Relaxed structures: P42/mnm TiO2(100) on Pbcm TlF(100)

6 cells of TiO2(100) on 3 of TlF(100), with [01-1] along [010]; the film is strained by +4.5% and −4.7% in the plane and +0.7% along its normal. The learned potential PET-MAD placed the film on the substrate, for up to three pairs of terminations. DFT then relaxed up to 6 Å on each side of the interface, with the rest of the substrate held and the rest of the film rigid, and the same atoms of each slab alone.

The interface (36 F, 96 O, 48 Ti and 36 Tl atoms), relaxed in r2SCAN+rVV10:
216
Lattice="0 5.3555 0 -15.1313 0 0 0 0 50.4" pbc="T T F"
Tl -11.348 0.067 7.164
Tl -6.304 0.067 7.164
Tl -1.26 0.067 7.164
Tl -13.868 2.627 7.17
Tl -8.825 2.627 7.17
Tl -3.781 2.627 7.17
F -11.345 3.015 7.928
F -6.302 3.015 7.928
F -1.258 3.015 7.928
F -13.865 5.038 7.927
F -8.821 5.038 7.927
F -3.778 5.038 7.927
F -11.349 0.336 9.589
F -6.306 0.336 9.589
F -1.262 0.336 9.589
F -13.873 2.349 9.593
F -8.829 2.349 9.593
F -3.786 2.349 9.593
Tl -11.351 2.744 10.346
Tl -6.308 2.744 10.346
Tl -1.264 2.744 10.346
Tl -13.872 5.292 10.347
Tl -8.828 5.292 10.347
Tl -3.785 5.292 10.347
Tl -11.348 0.07 13.264
Tl -6.305 0.07 13.264
Tl -1.261 0.07 13.264
Tl -13.87 2.608 13.264
Tl -8.827 2.608 13.264
Tl -3.783 2.608 13.264
F -11.348 3.015 14.014
F -6.305 3.015 14.014
F -1.261 3.015 14.014
F -13.87 5.018 14.014
F -8.827 5.018 14.014
F -3.783 5.018 14.014
F -11.348 0.337 15.685
F -6.305 0.337 15.685
F -1.261 0.337 15.685
F -13.87 2.341 15.685
F -8.827 2.341 15.685
F -3.783 2.341 15.685
Tl -11.348 2.748 16.435
Tl -6.305 2.748 16.435
Tl -1.261 2.748 16.435
Tl -13.87 5.286 16.435
Tl -8.827 5.286 16.435
Tl -3.783 5.286 16.435
Tl -6.282 0.056 19.238
Tl -8.838 2.603 19.235
Tl -11.376 0.075 19.306
Tl -3.756 2.568 19.319
Tl -1.251 0.035 19.43
Tl -13.884 2.611 19.41
F -6.31 3.007 19.961
F -8.837 5.006 19.973
F -11.354 3.045 20.098
F -3.781 4.956 20.069
F -1.257 2.971 20.17
F -13.855 5.021 20.187
F -6.312 0.336 21.64
F -8.835 2.343 21.638
F -11.336 0.382 21.715
F -3.786 2.262 21.731
F -13.856 2.373 21.833
F -1.241 0.223 21.857
Tl -6.33 2.739 22.386
Tl -8.796 5.278 22.379
Tl -11.26 2.765 22.48
Tl -3.853 5.224 22.495
Tl -1.299 2.681 22.575
Tl -13.79 5.324 22.574
O -10.161 0.434 25.291
O -2.559 0.45 25.288
O -12.715 2.183 25.315
O -5.085 2.215 25.289
O -7.622 3.993 25.298
O -0.087 3.976 25.321
Ti -11.111 1.768 26.175
Ti -3.516 1.776 26.19
Ti -13.627 3.548 26.186
Ti -6.044 3.552 26.184
Ti -8.577 5.335 26.18
Ti -1 5.338 26.198
O -14.199 0.063 26.972
O -6.629 0.055 26.972
O -9.148 1.833 26.975
O -1.584 1.847 26.99
O -11.672 3.623 26.961
O -4.102 3.63 26.976
O -11.721 0.876 27.623
O -4.154 0.878 27.622
O -14.241 2.669 27.64
O -6.675 2.662 27.619
O -9.202 4.444 27.616
O -1.636 4.455 27.636
Ti -13.575 0.929 28.466
Ti -6.009 0.925 28.464
Ti -8.536 2.705 28.464
Ti -0.966 2.712 28.477
Ti -11.058 4.495 28.461
Ti -3.488 4.499 28.47
O -7.737 1.161 29.323
O -0.17 1.159 29.328
O -10.263 2.946 29.319
O -2.696 2.95 29.33
O -12.783 4.728 29.319
O -5.217 4.733 29.324
O -10.258 0.271 29.906
O -2.693 0.275 29.911
O -12.779 2.055 29.911
O -5.215 2.058 29.908
O -7.737 3.843 29.907
O -0.17 3.843 29.916
Ti -8.509 0.066 30.78
Ti -0.943 0.066 30.78
Ti -11.031 1.851 30.78
Ti -3.465 1.851 30.78
Ti -13.553 3.636 30.78
Ti -5.987 3.636 30.78
O -9.266 1.675 31.659
O -1.7 1.675 31.659
O -11.788 3.46 31.659
O -4.222 3.46 31.659
O -14.31 5.245 31.659
O -6.744 5.245 31.659
O -11.788 0.782 32.21
O -4.223 0.782 32.21
O -14.31 2.567 32.21
O -6.744 2.567 32.21
O -9.266 4.353 32.21
O -1.701 4.353 32.21
Ti -13.552 0.958 33.089
Ti -5.986 0.958 33.089
Ti -8.508 2.743 33.089
Ti -0.942 2.743 33.089
Ti -11.03 4.528 33.089
Ti -3.464 4.528 33.089
O -7.751 1.133 33.969
O -0.186 1.133 33.969
O -10.273 2.918 33.969
O -2.707 2.918 33.969
O -12.795 4.703 33.969
O -5.229 4.703 33.969
O -10.273 0.241 34.519
O -2.707 0.241 34.519
O -12.795 2.026 34.519
O -5.229 2.026 34.519
O -7.751 3.811 34.519
O -0.185 3.811 34.519
Ti -8.509 0.066 35.4
Ti -0.943 0.066 35.4
Ti -11.031 1.851 35.4
Ti -3.465 1.851 35.4
Ti -13.553 3.636 35.4
Ti -5.987 3.636 35.4
O -9.266 1.675 36.279
O -1.7 1.675 36.279
O -11.788 3.46 36.279
O -4.222 3.46 36.279
O -14.31 5.245 36.279
O -6.744 5.245 36.279
O -11.788 0.782 36.829
O -4.223 0.782 36.829
O -14.31 2.567 36.829
O -6.744 2.567 36.829
O -9.266 4.353 36.829
O -1.701 4.353 36.829
Ti -13.552 0.958 37.709
Ti -5.986 0.958 37.709
Ti -8.508 2.743 37.709
Ti -0.942 2.743 37.709
Ti -11.03 4.528 37.709
Ti -3.464 4.528 37.709
O -7.722 1.181 38.592
O -0.157 1.181 38.592
O -10.244 2.967 38.592
O -2.679 2.967 38.592
O -12.766 4.752 38.592
O -5.201 4.752 38.592
O -10.252 0.281 39.163
O -2.687 0.281 39.163
O -12.774 2.066 39.163
O -5.209 2.066 39.163
O -7.731 3.852 39.163
O -0.165 3.852 39.163
Ti -8.548 0.036 40.021
Ti -0.982 0.036 40.021
Ti -11.07 1.822 40.021
Ti -3.504 1.822 40.021
Ti -13.592 3.607 40.021
Ti -6.026 3.607 40.021
O -9.199 1.764 40.885
O -1.634 1.764 40.885
O -11.721 3.549 40.885
O -4.156 3.549 40.885
O -14.243 5.335 40.885
O -6.678 5.335 40.885
O -11.662 0.949 41.517
O -4.097 0.949 41.517
O -14.184 2.735 41.517
O -6.619 2.735 41.517
O -9.14 4.52 41.517
O -1.575 4.52 41.517
Ti -13.612 0.875 42.311
Ti -6.047 0.875 42.311
Ti -8.569 2.66 42.311
Ti -1.003 2.66 42.311
Ti -11.09 4.445 42.311
Ti -3.525 4.445 42.311
O -7.61 1.339 43.214
O -0.045 1.339 43.214
O -10.132 3.125 43.214
O -2.567 3.125 43.214
O -12.654 4.91 43.214
O -5.088 4.91 43.214

The strained slab of P42/mnm TiO2(100) alone (96 O and 48 Ti atoms), relaxed in r2SCAN+rVV10:
144
Lattice="0 5.3555 0 -15.1313 0 0 0 0 32" pbc="T T F"
O -10.14 0.424 7.036
O -2.575 0.424 7.035
O -12.662 2.209 7.035
O -5.097 2.209 7.036
O -7.618 3.994 7.036
O -0.053 3.994 7.036
Ti -11.098 1.745 7.936
Ti -3.532 1.745 7.936
Ti -13.62 3.531 7.935
Ti -6.054 3.53 7.935
Ti -8.576 5.315 7.936
Ti -1.011 5.316 7.936
O -14.199 0.032 8.735
O -6.633 0.032 8.735
O -9.155 1.817 8.735
O -1.589 1.817 8.735
O -11.676 3.602 8.736
O -4.111 3.602 8.735
O -11.728 0.853 9.371
O -4.162 0.853 9.371
O -14.249 2.639 9.371
O -6.684 2.639 9.371
O -9.205 4.423 9.371
O -1.64 4.424 9.371
Ti -13.585 0.908 10.221
Ti -6.021 0.907 10.223
Ti -8.542 2.693 10.221
Ti -0.977 2.692 10.223
Ti -11.065 4.477 10.223
Ti -3.498 4.478 10.222
O -7.741 1.145 11.083
O -0.175 1.145 11.083
O -10.263 2.93 11.083
O -2.697 2.93 11.083
O -12.785 4.715 11.083
O -5.219 4.715 11.083
O -10.26 0.255 11.662
O -2.694 0.256 11.662
O -12.782 2.041 11.662
O -5.216 2.041 11.662
O -7.738 3.826 11.662
O -0.173 3.826 11.662
Ti -8.514 0.045 12.536
Ti -0.948 0.045 12.536
Ti -11.036 1.831 12.536
Ti -3.47 1.831 12.536
Ti -13.557 3.616 12.536
Ti -5.992 3.616 12.536
O -9.271 1.655 13.415
O -1.705 1.655 13.415
O -11.793 3.44 13.415
O -4.227 3.44 13.415
O -14.315 5.225 13.415
O -6.749 5.225 13.415
O -11.793 0.762 13.965
O -4.228 0.762 13.965
O -14.315 2.547 13.965
O -6.749 2.547 13.965
O -9.271 4.332 13.965
O -1.706 4.332 13.965
Ti -13.557 0.938 14.845
Ti -5.991 0.938 14.845
Ti -8.513 2.723 14.845
Ti -0.947 2.723 14.845
Ti -11.035 4.508 14.845
Ti -3.469 4.508 14.845
O -7.756 1.112 15.725
O -0.191 1.112 15.725
O -10.278 2.898 15.725
O -2.712 2.898 15.725
O -12.8 4.683 15.725
O -5.234 4.683 15.725
O -10.278 0.221 16.275
O -2.712 0.221 16.275
O -12.8 2.006 16.275
O -5.234 2.006 16.275
O -7.756 3.791 16.275
O -0.19 3.791 16.275
Ti -8.514 0.045 17.155
Ti -0.948 0.045 17.155
Ti -11.036 1.831 17.155
Ti -3.47 1.831 17.155
Ti -13.557 3.616 17.155
Ti -5.992 3.616 17.155
O -9.271 1.655 18.035
O -1.705 1.655 18.035
O -11.793 3.44 18.035
O -4.227 3.44 18.035
O -14.315 5.225 18.035
O -6.749 5.225 18.035
O -11.793 0.762 18.585
O -4.228 0.762 18.585
O -14.315 2.547 18.585
O -6.749 2.547 18.585
O -9.271 4.332 18.585
O -1.706 4.332 18.585
Ti -13.557 0.938 19.465
Ti -5.991 0.938 19.465
Ti -8.513 2.723 19.465
Ti -0.947 2.723 19.465
Ti -11.035 4.508 19.465
Ti -3.469 4.508 19.465
O -7.728 1.161 20.348
O -0.162 1.161 20.348
O -10.249 2.946 20.348
O -2.684 2.946 20.348
O -12.771 4.732 20.348
O -5.206 4.732 20.348
O -10.257 0.261 20.919
O -2.692 0.261 20.919
O -12.779 2.046 20.919
O -5.214 2.046 20.919
O -7.736 3.831 20.919
O -0.17 3.831 20.919
Ti -8.553 0.016 21.777
Ti -0.987 0.016 21.777
Ti -11.075 1.801 21.777
Ti -3.509 1.801 21.777
Ti -13.597 3.587 21.777
Ti -6.031 3.587 21.777
O -9.204 1.744 22.641
O -1.639 1.744 22.641
O -11.726 3.529 22.641
O -4.161 3.529 22.641
O -14.248 5.314 22.641
O -6.682 5.314 22.641
O -11.667 0.929 23.273
O -4.102 0.929 23.273
O -14.189 2.714 23.273
O -6.624 2.714 23.273
O -9.145 4.5 23.273
O -1.58 4.5 23.273
Ti -13.617 0.855 24.067
Ti -6.052 0.855 24.067
Ti -8.574 2.64 24.067
Ti -1.008 2.64 24.067
Ti -11.095 4.425 24.067
Ti -3.53 4.425 24.067
O -7.615 1.319 24.97
O -0.05 1.319 24.97
O -10.137 3.104 24.97
O -2.572 3.104 24.97
O -12.659 4.89 24.97
O -5.093 4.89 24.97
